Relaxed surfaces of Ti19WLi9Na2B48 (R3m)

Miller indices refer to the conventional cell with roughly a = 6.0 Å, c = 75.6 Å. A slab's termination, or an adsorbate's site, needn't be the most stable one. Unless it was free, the lattice is the bulk crystal's, which may come from another functional.

A (0001) slab (48 B, 9 Li, 2 Na, 19 Ti and 1 W atoms), relaxed in r2SCAN with the first 56 atoms held:
79
Lattice="6.0465 0 0 -3.0232 5.2364 0 0 0 37.0588" pbc="T T F"
B 1.512 0.873 12.066
B 4.535 0.873 12.066
B 0 1.746 12.064
B 3.023 1.745 12.066
B 0 3.491 12.058
B 3.023 3.491 12.066
B -1.511 4.363 12.064
B 1.511 4.363 12.064
Ti 0 0 13.646
Ti 3.023 0 13.644
Ti -1.512 2.618 13.644
Ti 1.512 2.618 13.644
B 1.512 0.873 15.257
B 4.535 0.873 15.257
B 0 1.745 15.257
B 3.023 1.745 15.257
B 0 3.491 15.257
B 3.023 3.491 15.257
B -1.512 4.364 15.257
B 1.512 4.364 15.257
Ti 0 0 16.867
Ti 3.023 0 16.867
Ti -1.512 2.618 16.867
Ti 1.512 2.618 16.867
B 1.512 0.873 18.479
B 4.535 0.873 18.479
B 0 1.745 18.479
B 3.023 1.745 18.479
B 0 3.491 18.479
B 3.023 3.491 18.479
B -1.512 4.364 18.479
B 1.512 4.364 18.479
Ti 0 0 20.088
Ti 3.023 0 20.092
Ti -1.512 2.618 20.092
Ti 1.512 2.618 20.092
B 1.511 0.873 21.701
B 4.535 0.873 21.701
B 0 1.745 21.701
B 3.023 1.745 21.702
B 0 3.491 21.701
B 3.023 3.491 21.701
B -1.512 4.364 21.701
B 1.512 4.364 21.701
Ti 0 0 23.325
Ti 3.023 0 23.318
Ti -1.512 2.618 23.318
Ti 1.512 2.618 23.318
B 1.516 0.875 24.91
B 4.531 0.875 24.91
B 3.023 1.745 24.934
B 0 1.75 24.91
B 0 3.491 24.934
B 3.023 3.486 24.91
B -1.507 4.361 24.91
B 1.507 4.361 24.91
Na 0 0 7.276
Na 0 3.491 7.529
Li 3.023 1.745 7.808
Li 0 0 10.592
Li 3.023 0.003 10.594
Li 1.514 2.617 10.594
Li 4.532 2.617 10.594
W 0 0 26.518
Ti 3.023 0 26.533
Ti -1.512 2.618 26.533
Ti 1.512 2.618 26.533
B 1.51 0.872 28.134
B 4.537 0.872 28.134
B 0 1.743 28.134
B 3.023 1.745 28.097
B 0 3.491 28.097
B 3.023 3.493 28.134
B -1.514 4.365 28.134
B 1.514 4.365 28.134
Li 0 0 29.564
Li 3.023 0 29.552
Li -1.512 2.618 29.552
Li 1.512 2.618 29.552

A (0 1 -1 11) slab (144 B, 27 Li, 6 Na, 57 Ti and 3 W atoms), relaxed in r2SCAN with the first 79 atoms held:
237
Lattice="6.0465 0 0 3.0232 31.7176 0 0 0 26.6295" pbc="T T F"
B 1.508 5.877 11.578
B 4.538 5.877 11.578
B 3.023 1.727 11.708
B 6.046 1.744 11.727
Li 3.023 7.587 11.782
Li 6.046 7.609 11.802
B 4.535 29.303 11.853
B 7.558 29.303 11.853
Ti 1.512 3.54 11.996
Ti 4.535 3.54 11.996
B 3.023 25.153 11.987
B 6.046 25.153 11.987
B 4.535 21.004 12.12
B 7.558 21.004 12.12
Ti 3.023 31.118 12.138
Ti 6.046 31.123 12.142
B 3.023 5.32 12.253
B 6.046 5.349 12.271
Na 3.023 11.114 12.275
B 3.023 16.879 12.273
B 6.046 16.877 12.271
Ti 4.535 26.966 12.269
Ti 7.558 26.966 12.269
B 1.507 1.197 12.404
B 4.539 1.197 12.404
Ti 3.023 22.814 12.4
Ti 6.046 22.814 12.4
Ti 4.535 18.663 12.533
Ti 7.558 18.663 12.533
B 3.023 28.775 12.548
B 6.046 28.774 12.548
B 4.535 24.625 12.681
B 7.558 24.625 12.681
Li 3.023 14.647 12.758
Li 6.046 14.666 12.783
B 3.023 20.475 12.815
B 6.046 20.475 12.815
B 4.535 16.351 12.968
B 7.558 16.351 12.968
B 6.046 4.262 13.642
B 3.023 4.288 13.667
Li 6.046 10.126 13.716
B 1.507 0.138 13.798
B 4.539 0.138 13.798
Li 1.51 6 13.869
Li 4.537 6 13.869
B 3.023 27.718 13.938
B 6.046 27.718 13.938
W 3.023 1.94 14.069
Ti 6.046 1.955 14.08
B 4.535 23.568 14.071
B 7.558 23.568 14.071
B 3.023 19.419 14.204
B 6.046 19.419 14.205
Ti 4.535 29.533 14.222
Ti 7.558 29.533 14.222
B 1.515 3.761 14.36
B 4.531 3.761 14.36
B 1.512 15.292 14.356
B 4.534 15.292 14.356
Ti 3.023 25.377 14.35
Ti 6.046 25.381 14.353
Ti 4.535 21.229 14.484
Ti 7.558 21.229 14.484
B 3.023 31.348 14.505
B 6.046 31.325 14.494
Ti 3.023 17.078 14.618
Ti 6.046 17.08 14.619
B 4.535 27.189 14.632
B 7.558 27.189 14.632
B 3.023 23.04 14.765
B 6.046 23.039 14.765
Li 1.505 13.055 14.852
Li 4.542 13.055 14.852
B 4.535 18.89 14.899
B 7.558 18.89 14.899
Na 3.023 8.946 15.012
B 3.023 14.759 15.047
B 6.046 14.766 15.052
Li 3.023 10.599 7.54
B 3.023 4.928 7.618
B 6.046 4.902 7.582
B 1.51 8.907 7.587
B 4.536 8.907 7.587
Li 6.046 10.59 7.562
B 1.51 0.821 7.761
B 4.536 0.821 7.761
Na 6.046 14.064 7.841
Ti 1.505 6.586 7.878
Ti 4.542 6.586 7.878
B 3.023 8.413 7.9
B 6.046 8.413 7.919
B 3.023 28.427 7.903
B 6.046 28.426 7.902
Ti 3.023 2.505 8.002
Ti 6.046 2.516 8.016
B 4.535 24.299 8.044
B 7.558 24.299 8.044
B 1.51 4.319 8.07
B 4.537 4.319 8.07
Ti 4.534 30.101 8.137
Ti 7.559 30.101 8.137
B 3.023 0.22 8.249
B 3.023 20.234 8.225
B 6.046 20.233 8.225
B 6.046 0.219 8.253
Ti 3.023 25.975 8.266
Ti 6.046 25.975 8.266
Ti 4.535 21.854 8.384
Ti 7.558 21.854 8.384
B 4.535 27.81 8.393
B 7.558 27.81 8.393
B 3.023 23.692 8.549
B 6.046 23.691 8.547
Li 3.023 17.933 8.57
Li 6.046 17.95 8.579
B 4.535 19.616 8.772
B 7.558 19.616 8.772
B 3.023 7.361 9.423
B 6.046 7.381 9.462
Li 3.023 13.165 9.467
B 1.514 3.278 9.589
B 4.532 3.278 9.589
B 3.023 30.88 9.738
B 6.046 30.879 9.736
Li 1.515 9.134 9.772
Li 4.531 9.134 9.772
Ti 3.023 5.072 9.938
W 6.046 5.051 9.926
B 4.535 26.744 9.874
B 7.558 26.744 9.874
B 3.023 22.613 10.015
B 6.046 22.613 10.015
Ti 1.51 0.971 10.084
Ti 4.537 0.971 10.084
B 1.507 6.889 10.168
B 4.54 6.889 10.168
B 4.534 18.473 10.151
B 7.559 18.473 10.151
Ti 3.023 28.546 10.211
Ti 6.046 28.543 10.206
B 3.023 2.78 10.311
B 6.046 2.762 10.313
Ti 4.535 24.413 10.345
Ti 7.558 24.413 10.345
B 4.535 30.35 10.446
B 7.558 30.35 10.446
Ti 3.023 20.264 10.484
Ti 6.046 20.264 10.485
B 3.023 26.211 10.581
B 6.046 26.212 10.581
Na 6.046 12.102 10.725
Li 4.537 16.233 10.669
Li 7.556 16.233 10.669
B 4.535 22.076 10.72
B 7.558 22.076 10.72
B 3.023 17.939 10.861
B 6.046 17.938 10.861
B 1.517 2.688 15.765
B 4.53 2.688 15.765
B 3.023 30.259 15.881
B 6.046 30.271 15.901
Li 3.023 4.416 15.967
Li 6.046 4.401 15.974
B 4.535 26.138 16.041
B 7.558 26.138 16.041
Ti 1.508 0.349 16.131
Ti 4.538 0.349 16.131
B 3.023 21.997 16.174
B 6.046 21.997 16.174
B 4.535 17.859 16.307
B 7.558 17.859 16.307
Ti 3.023 27.948 16.294
Ti 6.046 27.936 16.276
B 6.046 2.131 16.446
Ti 4.535 23.804 16.41
Ti 7.558 23.804 16.41
B 3.023 2.151 16.48
Na 6.046 8.032 16.473
B 3.023 13.74 16.468
B 6.046 13.74 16.469
Ti 3.023 19.668 16.537
Ti 6.046 19.668 16.537
B 4.548 29.71 16.574
B 7.545 29.71 16.574
Ti 1.512 15.549 16.673
Ti 4.535 15.549 16.673
B 6.046 25.602 16.747
Li 6.046 11.477 16.814
B 3.023 25.608 16.751
Li 3.023 11.5 16.859
B 4.535 21.471 16.883
B 7.558 21.471 16.883
B 3.023 17.347 17.021
B 6.046 17.348 17.021
B 1.511 13.252 17.191
B 4.535 13.252 17.191
B 3.023 1.002 17.888
B 6.046 1.046 17.865
Li 3.023 7.176 17.858
Li 1.512 2.707 18.055
Li 4.534 2.707 18.055
B 4.538 28.673 18.125
B 7.555 28.673 18.125
W 3.023 30.47 18.105
B 3.023 24.542 18.227
B 6.046 24.545 18.231
Ti 6.046 30.462 18.213
B 1.496 0.398 18.415
B 4.551 0.398 18.415
B 4.535 20.406 18.36
B 7.558 20.406 18.36
Ti 4.539 26.384 18.351
Ti 7.553 26.384 18.351
B 3.023 16.288 18.485
B 6.046 16.287 18.484
Ti 3.023 22.255 18.485
Ti 6.046 22.253 18.484
Ti 4.535 18.131 18.621
Ti 7.558 18.131 18.621
B 3.023 28.107 18.625
B 6.046 28.059 18.603
B 1.512 12.185 18.711
B 4.534 12.185 18.711
B 4.535 23.934 18.723
B 7.558 23.934 18.723
Ti 3.023 14.028 18.765
Ti 6.046 14.028 18.766
B 3.023 19.798 18.859
B 6.046 19.8 18.86
Li 1.52 9.987 19.042
Li 4.526 9.987 19.042
B 3.023 11.7 19.032
B 6.046 11.693 19.009
B 1.512 15.69 18.982
B 4.535 15.69 18.982
Na 6.046 6.525 19.498

A (0001) slab (48 B, 9 Li, 2 Na, 19 Ti and 1 W atoms), relaxed in r2SCAN with the first 56 atoms held:
79
Lattice="6.0465 0 0 -3.0232 5.2364 0 0 0 37.0467" pbc="T T F"
B 1.512 0.873 12.084
B 4.535 0.873 12.084
B 0 1.745 12.083
B 3.023 1.745 12.084
B 0 3.491 12.083
B 3.023 3.491 12.084
B -1.512 4.364 12.083
B 1.512 4.364 12.083
Ti 0 0 13.694
Ti 3.023 0 13.694
Ti -1.512 2.618 13.694
Ti 1.512 2.618 13.694
B 1.512 0.873 15.305
B 4.535 0.873 15.305
B 0 1.745 15.306
B 3.023 1.745 15.305
B 0 3.491 15.305
B 3.023 3.491 15.305
B -1.512 4.364 15.306
B 1.512 4.364 15.306
Ti 0 0 16.915
Ti 3.023 0 16.919
Ti -1.512 2.618 16.919
Ti 1.512 2.618 16.919
B 1.511 0.873 18.527
B 4.535 0.873 18.527
B 0 1.745 18.528
B 3.023 1.745 18.528
B 0 3.491 18.528
B 3.023 3.491 18.527
B -1.512 4.364 18.528
B 1.512 4.364 18.528
Ti 3.023 0 20.145
Ti -1.512 2.618 20.145
Ti 1.512 2.618 20.145
Ti 0 0 20.151
B 1.516 0.875 21.736
B 4.531 0.875 21.736
B 0 1.75 21.737
B 3.023 3.486 21.736
B -1.507 4.361 21.737
B 1.507 4.361 21.737
B 3.023 1.745 21.761
B 0 3.491 21.76
W 0 0 23.335
Ti 3.023 0 23.354
Ti -1.512 2.618 23.354
Ti 1.512 2.618 23.354
B 3.023 1.745 24.925
B 0 3.491 24.926
B 1.508 0.871 24.96
B 4.538 0.871 24.96
B 0 1.741 24.961
B 3.023 3.495 24.96
B -1.515 4.366 24.961
B 1.515 4.366 24.961
Li 0 0 7.474
Li 3.023 0 7.474
Li -1.512 2.618 7.474
Li 1.512 2.618 7.474
B 1.512 0.873 8.889
B 4.535 0.873 8.889
B 0 1.745 8.889
B 3.023 1.745 8.889
B 0 3.491 8.889
B 3.023 3.491 8.889
B -1.512 4.364 8.889
B 1.512 4.364 8.889
Ti 0 0 10.47
Ti 3.023 0 10.47
Ti -1.512 2.618 10.47
Ti 1.512 2.618 10.47
Li 0 0 26.433
Li 3.023 0 26.449
Li -1.512 2.618 26.449
Li 1.512 2.618 26.449
Li 0 0 29.373
Na 3.023 1.745 29.51
Na 0 3.491 29.516

A (11-23) slab (192 B, 36 Li, 8 Na, 76 Ti and 4 W atoms), relaxed in r2SCAN with the first 122 atoms held:
316
Lattice="10.4728 0 0 -1.7455 25.4264 0 0 0 27.6" pbc="T T F"
Na 3.491 11.04 11.542
Ti 0.873 23.812 11.549
Ti 6.109 23.812 11.549
Na 6.982 11.108 11.55
Li 0 11.193 11.561
B -0.873 25.409 11.74
B 2.618 25.41 11.741
B 4.364 25.409 11.741
B 7.855 25.41 11.74
Ti 2.618 1.589 11.933
Ti 7.855 1.589 11.933
Li 3.491 14.221 11.923
Li 8.735 14.191 11.92
B 0.875 3.168 12.126
B 4.361 3.17 12.118
B 6.112 3.169 12.118
B 9.598 3.169 12.126
B 0 15.663 12.096
B 1.746 15.663 12.096
B 5.237 15.661 12.096
B 6.982 15.655 12.095
Ti 2.618 4.775 12.314
Ti 7.855 4.775 12.314
Ti 3.491 17.232 12.284
Ti 8.727 17.23 12.283
B 0.871 6.37 12.502
B 4.366 6.37 12.509
B 6.107 6.37 12.509
B 9.602 6.371 12.502
B 0 18.831 12.475
B 1.745 18.831 12.475
B 5.236 18.831 12.475
B 6.982 18.831 12.475
Li 2.617 7.845 12.684
Li 7.854 7.845 12.68
Ti 3.491 20.43 12.667
Ti 8.727 20.43 12.667
B 0 22.03 12.858
B 1.745 22.03 12.858
B 5.236 22.031 12.858
B 6.982 22.03 12.858
Ti 3.491 23.628 13.05
Ti 8.727 23.632 13.05
B 0 25.23 13.242
B 1.746 25.229 13.241
B 5.236 25.23 13.241
B 6.982 25.23 13.241
Ti 0 1.409 13.434
Ti 5.236 1.415 13.434
Li 0.869 14.012 13.414
Li 6.105 14.01 13.427
B 1.745 3.014 13.626
B 3.486 2.989 13.623
B 6.987 2.99 13.623
B 8.727 3.013 13.626
B -0.873 15.484 13.597
B 2.618 15.481 13.597
B 4.364 15.484 13.597
B 7.854 15.481 13.596
Ti 0 4.595 13.815
W 5.236 4.576 13.813
Ti 0.873 17.05 13.784
Ti 6.109 17.05 13.784
B 1.745 6.156 14.002
B 3.495 6.19 14.006
B 6.978 6.191 14.006
B 8.727 6.157 14.002
B -0.873 18.652 13.976
B 2.618 18.652 13.976
B 4.364 18.652 13.976
B 7.855 18.652 13.976
Li 0.002 7.665 14.183
Li 5.236 7.695 14.186
Ti 0.873 20.25 14.168
Ti 6.109 20.25 14.168
B -0.873 21.85 14.359
B 2.618 21.851 14.359
B 4.364 21.85 14.359
B 7.855 21.851 14.359
Na 8.727 10.68 14.544
Na 1.745 10.749 14.552
Li 5.236 10.834 14.562
Ti 0.873 23.453 14.551
Ti 6.109 23.453 14.551
B -0.873 25.05 14.742
B 4.364 25.05 14.742
B 2.618 25.05 14.742
B 7.855 25.05 14.742
Ti 2.618 1.229 14.935
Ti 7.855 1.229 14.935
Li 3.499 13.832 14.921
Li 8.727 13.862 14.925
B 0.875 2.81 15.12
B 4.361 2.809 15.128
B 6.112 2.809 15.128
B 9.598 2.81 15.12
B 0 15.302 15.097
B 1.745 15.296 15.097
B 5.236 15.303 15.098
B 6.982 15.304 15.098
Ti 2.618 4.416 15.316
Ti 7.855 4.416 15.316
Ti 3.491 16.871 15.285
Ti 8.727 16.872 15.285
B 0.871 6.01 15.511
B 4.366 6.011 15.504
B 6.107 6.011 15.504
B 9.602 6.011 15.511
B 0 18.472 15.477
B 1.745 18.471 15.477
B 5.236 18.472 15.477
B 6.982 18.472 15.477
Li 2.617 7.486 15.682
Li 7.854 7.485 15.685
Ti 3.491 20.071 15.668
Ti 8.727 20.071 15.668
B 0 21.671 15.86
B 1.745 21.671 15.86
B 5.236 21.671 15.86
B 6.982 21.671 15.86
Ti 3.491 23.273 16.052
Ti 8.727 23.269 16.051
Li 0.864 15.008 7.218
Li 6.112 15.029 7.192
B -0.963 16.242 7.671
B 2.711 16.23 7.67
B 4.273 16.234 7.668
B 7.949 16.235 7.669
Ti 0.873 17.926 7.783
Ti 6.109 17.927 7.782
Li 5.235 5.227 7.854
B -0.898 19.409 7.995
B 2.644 19.41 7.995
B 4.338 19.409 7.995
B 7.88 19.409 7.995
Ti 0.874 21.015 8.148
Ti 6.108 21.015 8.147
B -0.904 22.581 8.377
B 2.65 22.583 8.377
B 4.332 22.583 8.377
B 7.886 22.581 8.377
Ti 0.873 24.186 8.538
Ti 6.109 24.186 8.538
Na 8.784 11.262 8.587
Na 1.871 11.501 8.569
B 0.84 0.351 8.767
B 4.393 0.371 8.761
B 6.079 0.371 8.761
B 9.633 0.351 8.766
Ti 2.595 1.935 8.922
Ti 7.878 1.934 8.922
Li 3.491 14.588 8.952
Li 8.742 14.59 8.955
B 0.012 16.075 9.041
B 1.734 16.071 9.039
B 5.248 16.065 9.036
B 6.972 16.066 9.036
B 0.845 3.525 9.136
B 9.628 3.525 9.136
B 4.377 3.564 9.12
B 6.095 3.565 9.12
Ti 2.586 5.056 9.324
Ti 7.887 5.055 9.324
Ti 3.491 17.658 9.308
Ti 8.727 17.66 9.309
Li 7.82 7.943 9.438
Li 2.644 7.95 9.424
B 4.415 6.547 9.499
B 6.056 6.547 9.5
B 0.003 19.238 9.461
B 1.743 19.237 9.461
B 5.239 19.236 9.461
B 6.979 19.237 9.461
B 0.784 6.687 9.587
B 9.686 6.69 9.586
Ti 3.491 20.82 9.643
Ti 8.727 20.818 9.643
B 0.003 22.414 9.83
B 1.742 22.416 9.829
B 5.24 22.416 9.829
B 6.978 22.414 9.83
Ti 3.491 24.01 10.02
Ti 8.727 24 10.027
B 1.747 0.159 10.218
B 3.488 0.173 10.214
B 6.985 0.172 10.214
B 8.726 0.159 10.218
Ti 0 1.769 10.421
Ti 5.236 1.777 10.399
Li 0.873 14.396 10.368
Li 6.11 14.414 10.373
B 1.748 3.329 10.61
B 8.725 3.328 10.609
B 3.489 3.36 10.594
B 6.983 3.36 10.594
B -0.878 15.869 10.581
B 2.624 15.868 10.581
B 4.358 15.864 10.58
B 7.862 15.863 10.581
W 0 4.893 10.833
Ti 0.873 17.436 10.767
Ti 6.109 17.433 10.765
Ti 5.236 4.906 10.867
B 1.754 6.527 10.965
B 3.497 6.484 10.955
B 6.975 6.482 10.955
B 8.718 6.525 10.966
B -0.869 19.037 10.976
B 2.615 19.036 10.976
B 4.368 19.036 10.976
B 7.85 19.036 10.976
Li 5.238 7.933 11.115
Li -0.002 8.043 11.199
Ti 0.873 20.626 11.181
Ti 6.109 20.625 11.181
B 2.615 22.223 11.349
B 4.367 22.223 11.349
B -0.869 22.222 11.35
B 7.851 22.221 11.35
B -0.003 24.86 16.249
B 6.985 24.859 16.249
B 1.749 24.864 16.251
B 5.233 24.864 16.251
Ti 0 1.038 16.422
Ti 5.236 1.038 16.425
Li 0.872 13.639 16.383
Li 6.103 13.635 16.366
B 1.741 2.603 16.621
B 3.492 2.625 16.624
B 6.981 2.625 16.624
B 8.732 2.603 16.621
B -0.884 15.142 16.642
B 2.63 15.137 16.642
B 4.352 15.137 16.643
B 7.867 15.136 16.643
W 0 4.205 16.819
Ti 5.237 4.215 16.809
Ti 0.873 16.738 16.764
Ti 6.11 16.736 16.767
B 1.746 5.8 17.02
B 3.493 5.78 17.021
B 6.981 5.779 17.021
B 8.727 5.802 17.02
B -0.876 18.31 16.995
B 2.622 18.309 16.994
B 4.361 18.309 16.994
B 7.858 18.309 16.995
Li 5.24 7.232 17.23
Li 0.002 7.267 17.225
Ti 0.873 19.896 17.194
Ti 6.109 19.896 17.194
Li 0.007 10.555 17.433
B -0.875 21.494 17.387
B 2.622 21.494 17.387
B 4.36 21.494 17.387
B 7.857 21.494 17.387
Na 3.454 10.268 17.457
Na 6.993 10.517 17.625
Ti 0.874 23.087 17.583
Ti 6.108 23.087 17.582
B -0.875 24.67 17.767
B 2.624 24.673 17.772
B 4.358 24.673 17.772
B 7.857 24.67 17.767
Ti 2.621 0.848 17.962
Ti 7.852 0.848 17.962
B 6.89 14.948 18.002
B 0.091 14.965 18.009
B 1.656 14.969 18.012
B 5.327 14.959 18.01
B 0.871 2.395 18.142
B 4.36 2.406 18.124
B 6.113 2.406 18.124
B 9.602 2.395 18.143
Li 8.742 13.625 18.096
Li 3.486 13.651 18.122
Ti 2.612 3.987 18.279
Ti 7.861 3.987 18.28
Ti 3.491 16.623 18.306
Ti 8.728 16.625 18.306
B 4.363 5.568 18.538
B 6.111 5.569 18.538
B 0.026 18.128 18.457
B 1.72 18.129 18.456
B 5.262 18.128 18.456
B 6.956 18.129 18.457
B 0.87 5.594 18.572
B 9.603 5.596 18.572
Li 2.642 7.014 18.716
Li 7.83 7.025 18.712
Ti 3.491 19.726 18.689
Ti 8.727 19.729 18.69
B 0.032 21.313 18.84
B 1.714 21.313 18.836
B 5.267 21.313 18.836
B 6.95 21.313 18.839
Ti 3.491 22.909 19.064
Ti 8.727 22.904 19.069
B 0.027 24.511 19.226
B 1.715 24.529 19.229
B 5.267 24.529 19.229
B 6.955 24.511 19.226
Ti 0 0.634 19.446
Ti 5.237 0.667 19.436
B 1.76 2.257 19.6
B 8.713 2.257 19.6
B 3.47 2.321 19.656
B 7.003 2.32 19.656
W 5.236 3.773 19.7
Ti 0.001 3.716 19.818
B 1.859 5.353 19.926
B 8.612 5.358 19.923
B 3.455 5.188 20.024
B 7.017 5.192 20.024
Li 0.001 6.571 20.439
Li 5.235 6.434 20.565
